Relaxed structures from a DFT study of Cr on Ga's site at the threading mixed (a+c) dislocation in GaN (P63mc)

They can include metastable forms and reference structures, such as a clean host or a free molecule. Learned potentials proposed many of the starting structures, and made any amorphous part.

The defect in the dipole's cell (CrGa335N336, charge +2, net moment 1 μB), relaxed in r2SCAN:
672
Lattice="19.2073 -19.3712 2.4399 18.9034 19.3712 -3.2153 0 0 10.3674" pbc="T T T"
N 16.955 11.995 -1.873
N 21.715 9.214 -1.774
N 20.169 11.986 -1.761
N 23.338 11.994 -1.792
N 15.471 14.846 -1.823
N 18.722 14.772 -1.666
Ga 13.681 10.152 -1.556
N 21.918 14.763 -1.64
Ga 28.029 7.484 -1.464
N 17.441 17.578 -1.456
Ga 26.448 10.174 -1.357
N 20.62 17.537 -1.439
Ga 16.897 10.113 -1.281
Ga 15.341 12.94 -1.327
Ga 24.915 7.427 -1.187
Ga 20.117 10.132 -1.151
Ga 23.301 10.159 -1.175
Ga 24.937 12.918 -1.183
Ga 26.624 4.72 -1.105
Ga 18.551 7.348 -1.143
Ga 21.761 7.388 -1.083
Ga 18.575 12.897 -1.134
Ga 21.775 12.906 -1.092
Ga 17.153 15.699 -1.011
Ga 20.34 4.613 -0.913
Ga 23.517 4.649 -0.933
Ga 20.359 15.67 -0.944
Ga 28.587 2.098 -0.804
Ga 35.315 0.981 -0.658
Ga 25.449 1.915 -0.69
Ga 19.081 18.45 -0.722
Ga 32.17 1.275 -0.648
Ga 19.139 1.823 -0.624
Ga 22.297 1.867 -0.631
Ga 30.294 -0.515 -0.513
N 32.594 4.82 -0.356
Ga 24.213 -0.89 -0.326
Ga 27.345 -0.805 -0.349
N 7.074 4.639 -0.284
Ga 12.847 0.54 -0.131
Ga 34.207 3.783 -0.12
N 10.35 4.573 -0.116
N 8.861 7.394 -0.067
Ga 26.212 -3.637 0.015
Ga 9.877 0.841 0.027
Ga 3.559 0.916 0.045
Ga 6.725 0.91 0.035
N 31.33 -4.398 0.128
N 10.525 10.205 0.095
Ga 29.494 -3.59 0.239
N 12.12 7.321 0.216
Ga 16.793 -3.793 0.32
Ga 5.442 3.692 0.26
Ga 8.651 3.661 0.328
N 13.717 4.405 0.399
N 29.601 4.811 0.365
N 13.725 10.175 0.416
Ga 7.211 6.465 0.451
N 28.004 7.467 0.476
Ga 11.925 3.573 0.554
Ga 10.429 6.408 0.636
N 15.332 7.28 0.587
N 26.414 10.181 0.587
N 15.375 12.968 0.64
Ga 31.279 -6.313 0.728
N 12.205 -4.762 0.734
N 16.92 10.122 0.685
Ga 15.401 -6.573 0.846
Ga 31.23 4.072 0.804
N 26.623 4.688 0.837
N 18.571 7.329 0.82
N 24.905 7.416 0.758
N 20.119 10.135 0.807
N 23.284 10.165 0.775
N 18.572 12.92 0.826
N 24.895 12.945 0.766
N 10.646 -7.429 0.897
N 17.134 4.501 0.926
N 21.769 7.374 0.872
Ga 12.084 9.197 0.862
N 21.75 12.928 0.862
N 33.474 -1.656 0.99
N 20.371 4.58 1.048
N 23.538 4.622 1.018
Ga 13.675 6.283 1.013
Ga 29.624 6.629 0.977
N 17.129 15.732 0.95
N 20.32 15.705 1.012
Ga 13.85 -9.247 1.1
N 28.634 2.019 1.141
Ga 28.022 9.284 1.091
Ga 13.701 12.042 1.068
N 7.551 -7.385 1.242
Ga 13.847 -4.044 1.193
Ga 33.114 -3.552 1.232
Ga 15.282 9.166 1.184
N 19.03 18.493 1.232
Ga 12.278 -6.568 1.347
N 9.223 -4.663 1.27
N 35.323 1.041 1.304
N 32.196 1.364 1.284
N 16.012 1.632 1.35
N 19.17 1.778 1.335
N 22.334 1.834 1.325
N 25.492 1.877 1.265
Ga 26.508 6.536 1.341
Ga 16.939 11.975 1.343
N 30.293 -0.556 1.402
Ga 16.957 6.396 1.401
Ga 18.514 9.196 1.401
Ga 24.881 9.252 1.353
Ga 23.34 11.993 1.442
Ga 15.46 14.789 1.383
Ga 10.691 -9.219 1.525
N 6.156 -4.607 1.494
Ga 28.21 3.845 1.464
Ga 20.195 6.45 1.548
Ga 23.376 6.482 1.527
Ga 21.72 9.226 1.456
Ga 20.159 11.976 1.465
N 11.195 -1.982 1.562
N 24.246 -0.925 1.628
N 27.373 -0.854 1.6
Ga 15.611 3.505 1.587
Ga 18.704 14.744 1.555
Ga 21.901 14.746 1.589
N 8.051 -1.849 1.68
N 14.757 -1.374 1.7
N 17.904 -1.06 1.721
N 21.085 -0.965 1.66
Ga 35.142 -0.85 1.728
Ga 18.815 3.651 1.743
Ga 25.143 3.737 1.69
Ga 9.162 -6.496 1.788
N 4.887 -1.832 1.754
N 12.83 0.571 1.799
Ga 22.002 3.699 1.77
N 34.14 3.882 1.802
Ga 17.425 17.533 1.769
Ga 20.597 17.511 1.788
Ga 10.827 -3.818 1.853
N 23.038 -3.712 1.941
Ga 32.112 -0.58 1.852
N 19.878 -3.749 2.02
N 26.245 -3.675 1.976
N 3.58 0.942 2
N 6.748 0.939 1.989
N 9.892 0.883 1.979
Ga 23.959 0.949 2.044
Ga 27.129 1.028 1.976
Ga 30.292 1.401 1.974
N 23.064 -14.727 2.121
Ga 7.762 -3.706 2.133
Ga 17.669 0.828 2.102
Ga 20.803 0.91 2.076
Ga 33.827 2.026 2.101
N 19.897 -14.72 2.191
N 24.827 -11.971 2.25
N 21.628 -6.486 2.189
N 24.821 -6.461 2.167
Ga 4.627 -3.692 2.25
N 29.506 -3.569 2.176
Ga 14.652 0.575 2.246
N 5.465 3.717 2.217
N 21.631 -11.979 2.272
N 23.272 -9.225 2.26
N 26.489 -9.201 2.316
N 28.059 -6.406 2.316
N 16.773 -3.882 2.257
Ga 29.023 -1.691 2.329
N 8.682 3.698 2.29
N 16.796 -14.643 2.395
N 18.481 -11.961 2.444
N 20.099 -9.243 2.365
N 18.479 -6.534 2.378
Ga 19.554 -1.883 2.438
Ga 22.713 -1.841 2.38
Ga 25.871 -1.797 2.369
Ga 12.869 -1.39 2.403
Ga 9.699 -1.001 2.383
Ga 6.515 -0.931 2.447
N 7.233 6.486 2.411
Ga 19.595 -18.453 2.516
Ga 16.389 -2.034 2.532
Ga 3.343 -0.925 2.482
N 11.959 3.596 2.512
N 16.945 -9.248 2.632
N 31.125 3.759 2.614
N 10.464 6.429 2.603
Ga 21.478 -15.687 2.722
N 31.344 -6.298 2.703
Ga 21.494 -4.621 2.688
Ga 24.667 -4.588 2.661
Ga 11.559 1.7 2.711
Ga 2.037 1.845 2.728
Ga 5.207 1.848 2.707
Ga 8.38 1.817 2.721
Ga 18.352 -15.677 2.842
N 15.351 -11.919 2.782
Ga 23.24 -7.372 2.842
N 15.344 -6.557 2.784
Ga 27.919 -4.51 2.784
N 12.119 9.194 2.835
Ga 20.072 -12.915 2.947
Ga 23.227 -12.909 2.852
Ga 21.703 -10.151 2.941
Ga 24.877 -10.129 2.909
Ga 26.441 -7.334 2.895
Ga 18.391 -4.677 2.861
Ga 7.099 4.612 2.939
Ga 32.708 4.725 2.918
N 29.577 6.522 2.908
Ga 28.085 -10.119 3.032
N 13.793 -9.234 3.039
Ga 20.094 -7.403 2.955
N 13.728 -3.78 3.014
N 13.738 6.296 2.991
N 27.981 9.236 3.03
N 13.72 12.061 3.041
Ga 18.563 -10.15 3.13
Ga 29.677 -7.283 3.135
Ga 10.358 4.529 3.097
Ga 16.959 -12.867 3.205
Ga 16.976 -7.426 3.246
N 33.114 -3.526 3.191
Ga 8.852 7.375 3.15
N 15.311 9.168 3.156
N 12.212 -11.888 3.255
N 12.216 -6.524 3.287
Ga 15.32 -4.714 3.337
N 26.464 6.488 3.283
N 24.858 9.231 3.299
Ga 10.491 10.184 3.307
N 16.958 11.992 3.31
Ga 31.372 -4.446 3.357
N 28.143 3.768 3.399
N 16.984 6.377 3.367
Ga 12.081 7.291 3.425
N 18.529 9.194 3.362
N 21.715 9.215 3.41
N 20.169 11.988 3.423
N 23.338 11.995 3.392
N 15.483 14.834 3.355
Ga 15.428 -10.115 3.475
N 10.642 -9.205 3.465
N 15.543 3.519 3.523
N 20.188 6.426 3.506
N 23.349 6.449 3.477
N 18.718 14.779 3.518
N 21.916 14.765 3.544
N 25.09 3.685 3.638
Ga 13.758 4.414 3.637
Ga 29.765 4.726 3.615
Ga 13.681 10.152 3.627
Ga 13.854 -12.746 3.65
Ga 13.844 -7.429 3.688
N 9.105 -6.463 3.731
N 35.094 -0.814 3.681
N 18.774 3.621 3.701
N 21.958 3.657 3.724
Ga 28.055 7.447 3.717
N 20.611 17.542 3.745
N 17.419 17.595 3.732
N 10.733 -3.738 3.788
N 32.094 -0.536 3.794
Ga 15.299 7.284 3.798
Ga 26.455 10.163 3.827
Ga 12.272 -10.083 3.908
N 27.067 0.974 3.934
N 30.222 1.309 3.896
Ga 16.898 10.112 3.903
Ga 15.344 12.931 3.857
Ga 12.35 -4.719 3.98
N 20.752 0.86 4.029
N 23.9 0.896 3.998
Ga 18.552 7.348 4.041
Ga 24.92 7.427 3.997
Ga 20.117 10.133 4.033
Ga 23.302 10.16 4.009
Ga 18.574 12.901 4.049
Ga 24.939 12.915 4.001
Ga 10.709 -7.405 4.144
N 7.696 -3.659 4.079
N 17.621 0.788 4.051
N 33.822 2.103 4.052
Ga 17.087 4.553 4.139
Ga 26.63 4.723 4.083
Ga 21.762 7.389 4.101
Ga 21.775 12.908 4.092
N 4.575 -3.653 4.202
Ga 33.456 -1.736 4.177
N 14.615 0.547 4.178
Ga 17.15 15.706 4.174
Ga 20.357 15.674 4.24
N 22.665 -1.893 4.334
N 25.83 -1.851 4.324
N 28.965 -1.77 4.291
N 12.818 -1.324 4.339
N 9.639 -0.951 4.342
Ga 20.34 4.613 4.271
Ga 23.516 4.65 4.25
N 19.505 -1.938 4.393
N 3.286 -0.884 4.437
N 6.454 -0.885 4.402
Ga 28.561 2.082 4.38
N 19.609 -18.419 4.472
Ga 7.576 -7.382 4.485
Ga 9.251 -4.686 4.514
N 16.387 -2.113 4.483
Ga 35.306 0.972 4.528
Ga 32.122 1.336 4.456
Ga 25.442 1.913 4.488
Ga 19.072 18.455 4.463
N 21.444 -4.663 4.64
N 24.643 -4.622 4.62
Ga 30.317 -0.537 4.609
Ga 15.985 1.71 4.572
Ga 19.138 1.823 4.559
Ga 22.294 1.867 4.552
N 21.488 -15.663 4.675
Ga 6.15 -4.622 4.73
N 11.495 1.783 4.669
N 1.978 1.885 4.683
N 5.155 1.888 4.662
N 8.336 1.865 4.678
N 18.34 -15.644 4.789
N 23.232 -12.893 4.806
N 23.22 -7.388 4.797
N 18.314 -4.737 4.806
N 27.917 -4.558 4.752
Ga 11.143 -2.068 4.796
Ga 27.349 -0.811 4.826
N 32.62 4.794 4.846
N 20.057 -12.902 4.896
N 21.684 -10.151 4.891
N 24.882 -10.125 4.867
N 20.047 -7.427 4.902
N 26.448 -7.347 4.859
Ga 8.02 -1.882 4.907
Ga 14.729 -1.285 4.938
Ga 17.881 -0.996 4.943
Ga 21.055 -0.926 4.887
Ga 24.213 -0.89 4.856
N 7.074 4.639 4.9
N 28.111 -10.115 4.998
Ga 4.861 -1.855 4.982
Ga 34.204 3.791 5.04
N 16.918 -12.855 5.142
N 18.521 -10.157 5.074
N 29.718 -7.292 5.109
Ga 12.846 0.54 5.053
N 10.35 4.573 5.068
N 8.861 7.394 5.117
Ga 18.081 -17.507 5.235
N 16.903 -7.463 5.188
Ga 23.009 -3.679 5.168
Ga 26.209 -3.64 5.198
Ga 9.876 0.841 5.211
Ga 3.558 0.916 5.229
Ga 6.725 0.91 5.218
N 15.2 -4.807 5.275
N 31.325 -4.399 5.306
Ga 19.862 -3.708 5.253
N 10.526 10.205 5.279
Ga 19.961 -14.754 5.428
Ga 23.107 -14.753 5.351
N 15.367 -10.149 5.414
Ga 21.627 -6.459 5.421
Ga 24.801 -6.436 5.393
Ga 29.477 -3.577 5.406
Ga 5.442 3.692 5.443
N 12.12 7.321 5.399
Ga 21.669 -11.989 5.505
Ga 24.842 -11.98 5.476
Ga 23.28 -9.216 5.49
Ga 26.475 -9.198 5.539
Ga 28.02 -6.392 5.536
Ga 16.793 -3.794 5.504
Ga 8.651 3.662 5.511
Ga 16.872 -14.699 5.624
N 13.785 -12.82 5.573
Ga 20.128 -9.231 5.602
N 13.767 -7.473 5.627
Ga 18.5 -6.501 5.619
N 13.716 4.405 5.583
N 29.727 4.674 5.584
Ga 7.211 6.466 5.635
N 13.726 10.174 5.6
Ga 18.543 -11.976 5.683
Ga 11.925 3.573 5.737
N 28.035 7.425 5.654
N 12.211 -10.134 5.846
Ga 10.429 6.408 5.82
N 15.333 7.279 5.771
N 26.426 10.165 5.771
N 15.375 12.969 5.826
Ga 16.997 -9.251 5.878
Ga 31.276 -6.313 5.906
N 12.203 -4.766 5.918
Ga 31.368 3.791 5.922
N 24.917 7.408 5.944
N 16.92 10.122 5.869
N 24.9 12.939 5.95
Ga 15.425 -11.948 6.029
Ga 15.401 -6.575 6.029
N 26.643 4.677 6.025
N 18.573 7.329 6.004
Ga 12.084 9.197 6.046
N 20.121 10.135 5.99
N 23.289 10.162 5.959
N 18.573 12.92 6.009
N 21.752 12.927 6.046
N 10.645 -7.435 6.083
N 17.135 4.501 6.109
Ga 29.661 6.538 6.105
N 21.773 7.373 6.055
N 17.129 15.734 6.134
N 33.463 -1.676 6.152
N 20.373 4.58 6.232
N 23.543 4.621 6.203
Ga 13.675 6.283 6.197
N 20.32 15.706 6.196
Ga 13.852 -9.253 6.281
N 31.949 1.926 6.314
N 28.611 1.973 6.337
Ga 28.037 9.253 6.263
Ga 13.704 12.038 6.253
N 7.552 -7.391 6.428
Ga 13.845 -4.048 6.377
Ga 33.11 -3.605 6.379
N 25.481 1.874 6.447
Ga 15.283 9.166 6.368
N 19.033 18.496 6.416
Ga 12.292 -11.915 6.502
Ga 12.277 -6.573 6.532
N 9.222 -4.665 6.454
N 35.236 1.073 6.502
N 16.011 1.632 6.533
N 19.169 1.778 6.518
N 22.33 1.834 6.509
Ga 26.525 6.526 6.522
Ga 24.888 9.246 6.535
Ga 16.939 11.976 6.528
N 30.333 -0.57 6.559
Ga 28.243 3.82 6.614
Ga 16.957 6.396 6.585
Ga 18.516 9.196 6.584
Ga 21.722 9.225 6.639
Ga 20.16 11.976 6.649
Ga 23.343 11.991 6.625
Ga 15.458 14.792 6.572
Ga 10.695 -9.23 6.71
N 6.155 -4.609 6.678
N 11.194 -1.983 6.746
Ga 20.197 6.45 6.732
Ga 23.382 6.48 6.709
Ga 18.705 14.743 6.739
N 21.084 -0.965 6.844
N 24.246 -0.924 6.812
N 27.371 -0.852 6.779
Ga 15.612 3.505 6.771
Ga 21.902 14.745 6.772
N 4.884 -1.832 6.938
N 8.049 -1.849 6.864
N 14.757 -1.373 6.885
N 17.904 -1.06 6.905
Ga 35.114 -0.839 6.916
Ga 18.816 3.651 6.927
Ga 25.151 3.735 6.869
Ga 9.162 -6.5 6.972
Ga 10.827 -3.819 7.037
N 12.829 0.57 6.983
Ga 22.004 3.699 6.953
Ga 17.432 17.534 6.953
Ga 20.599 17.511 6.972
N 23.037 -3.712 7.125
Ga 32.035 -0.937 7.128
Ga 30.251 1.297 7.126
N 34.08 3.97 7.064
N 18.018 -17.461 7.194
N 19.878 -3.75 7.204
N 26.243 -3.676 7.16
N 3.57 0.943 7.185
N 6.745 0.939 7.173
N 9.89 0.883 7.163
Ga 23.952 0.949 7.228
Ga 27.105 1.025 7.167
N 23.064 -14.727 7.305
Ga 7.762 -3.707 7.317
N 29.494 -3.547 7.341
Ga 17.668 0.828 7.286
Ga 20.801 0.91 7.26
Ga 33.724 2.07 7.263
N 19.899 -14.721 7.377
N 24.828 -11.97 7.434
N 23.273 -9.225 7.444
N 21.628 -6.486 7.373
N 24.821 -6.461 7.351
N 16.773 -3.882 7.441
Ga 4.627 -3.692 7.434
Ga 14.651 0.575 7.429
N 5.46 3.717 7.401
N 21.632 -11.98 7.456
N 20.099 -9.243 7.548
N 26.49 -9.2 7.5
N 28.061 -6.402 7.501
Ga 28.99 -1.693 7.519
N 8.68 3.698 7.474
N 16.8 -14.648 7.576
N 18.484 -11.961 7.627
N 18.478 -6.535 7.562
Ga 19.554 -1.883 7.622
Ga 22.712 -1.842 7.563
Ga 25.867 -1.8 7.551
Ga 12.869 -1.391 7.587
Ga 9.698 -1.002 7.567
Ga 6.514 -0.931 7.631
N 7.232 6.486 7.594
Ga 19.593 -18.456 7.699
Ga 16.389 -2.034 7.716
Ga 3.339 -0.925 7.667
N 11.958 3.596 7.696
N 16.944 -9.25 7.819
Ga 24.666 -4.588 7.845
N 10.464 6.429 7.786
Ga 21.478 -15.688 7.905
N 31.347 -6.3 7.885
Ga 21.493 -4.621 7.872
Ga 11.559 1.7 7.895
Ga 2.025 1.845 7.913
Ga 5.202 1.848 7.891
Ga 8.378 1.817 7.905
N 31.221 4.173 7.868
Ga 18.351 -15.681 8.017
Ga 23.227 -12.909 8.036
N 15.346 -11.928 7.973
Ga 23.24 -7.372 8.026
N 15.343 -6.558 7.967
Ga 18.391 -4.678 8.045
Ga 27.923 -4.506 7.965
N 29.546 6.582 8.048
N 12.12 9.195 8.018
Ga 20.072 -12.916 8.13
Ga 21.703 -10.151 8.124
Ga 24.877 -10.128 8.093
Ga 20.094 -7.404 8.138
Ga 26.442 -7.332 8.079
Ga 7.097 4.611 8.122
Cr 32.728 4.759 8.143
Ga 28.086 -10.119 8.216
N 13.793 -9.238 8.22
N 13.728 -3.782 8.197
N 13.737 6.296 8.175
N 27.975 9.255 8.206
N 13.721 12.061 8.224
Ga 18.563 -10.151 8.313
Ga 29.677 -7.283 8.32
Ga 10.358 4.529 8.281
Ga 8.851 7.375 8.334
N 15.311 9.168 8.34
Ga 16.957 -12.867 8.375
N 12.235 -11.908 8.446
Ga 16.974 -7.429 8.429
N 33.114 -3.522 8.352
N 12.216 -6.528 8.471
Ga 15.319 -4.716 8.52
N 26.465 6.488 8.468
N 18.528 9.194 8.546
N 24.858 9.231 8.482
Ga 10.491 10.185 8.491
N 10.648 -9.215 8.65
Ga 31.4 -4.463 8.56
N 28.154 3.763 8.554
N 16.984 6.377 8.551
Ga 12.081 7.291 8.609
Ga 15.423 -10.127 8.651
N 15.543 3.519 8.707
N 20.188 6.426 8.689
N 23.349 6.447 8.66
Ga 13.852 -12.821 8.804
N 25.093 3.682 8.819
Ga 13.758 4.415 8.82
Ga 29.631 4.874 8.838
Ga 13.843 -7.434 8.87
N 9.107 -6.468 8.915
N 35.099 -0.806 8.862
N 18.775 3.621 8.885
N 21.96 3.656 8.908
N 10.733 -3.74 8.971
N 32.085 -0.583 8.974
Ga 15.299 7.284 8.981
Ga 12.277 -10.102 9.084
N 27.087 0.986 9.124
N 30.292 1.374 9.07
Ga 12.35 -4.722 9.163
N 17.622 0.788 9.235
N 20.754 0.861 9.214
N 23.907 0.897 9.183
N 33.797 2.105 9.212
Ga 10.711 -7.413 9.325
N 7.697 -3.662 9.263
Ga 17.087 4.553 9.322
N 4.577 -3.655 9.385
Ga 33.492 -1.736 9.415
N 14.615 0.548 9.362
N 22.666 -1.892 9.517
N 25.831 -1.847 9.506
N 28.962 -1.743 9.462
N 12.819 -1.325 9.522
N 9.64 -0.952 9.526
N 19.505 -1.938 9.576
N 3.288 -0.884 9.62
N 6.455 -0.886 9.586
N 19.58 -18.411 9.658
Ga 7.581 -7.393 9.666
Ga 9.252 -4.689 9.697
N 16.388 -2.112 9.667
N 21.445 -4.662 9.824
N 24.646 -4.62 9.805
Ga 15.986 1.71 9.755
N 5.156 1.888 9.845
N 21.478 -15.663 9.859
Ga 6.152 -4.625 9.913
N 27.926 -4.549 9.937
N 11.495 1.783 9.853
N 1.979 1.886 9.866
N 8.337 1.864 9.861
N 18.312 -15.637 9.971
N 23.23 -12.894 9.99
N 23.221 -7.387 9.981
N 26.449 -7.345 10.042
N 18.314 -4.738 9.99
Ga 11.144 -2.069 9.979
N 20.053 -12.902 10.08
N 21.683 -10.151 10.075
N 24.881 -10.124 10.051
N 20.047 -7.426 10.085
Ga 8.021 -1.883 10.091
Ga 14.73 -1.285 10.121
Ga 17.881 -0.995 10.127
Ga 21.056 -0.926 10.071
N 28.111 -10.115 10.182
Ga 4.863 -1.856 10.166
N 16.915 -12.839 10.319
N 18.52 -10.153 10.257
N 29.72 -7.29 10.293
Ga 18.05 -17.497 10.422
N 16.9 -7.466 10.372
Ga 19.863 -3.708 10.437
Ga 23.01 -3.679 10.352
Ga 23.103 -14.753 10.534
N 15.201 -4.806 10.459
Ga 19.952 -14.753 10.612
N 15.354 -10.156 10.595
Ga 21.627 -6.459 10.605
Ga 24.802 -6.435 10.577
Ga 21.667 -11.989 10.689
Ga 24.841 -11.98 10.66
Ga 23.28 -9.215 10.674
Ga 26.476 -9.197 10.722
Ga 28.022 -6.391 10.719
Ga 16.881 -14.667 10.827
N 13.765 -12.861 10.797
Ga 20.128 -9.229 10.786
N 13.768 -7.471 10.81
Ga 18.499 -6.503 10.803
Ga 18.546 -11.969 10.868
N 12.214 -10.124 11.024
Ga 16.993 -9.252 11.059
Ga 15.438 -11.941 11.219
Ga 12.253 -11.887 11.693
N 18.019 -17.453 12.372
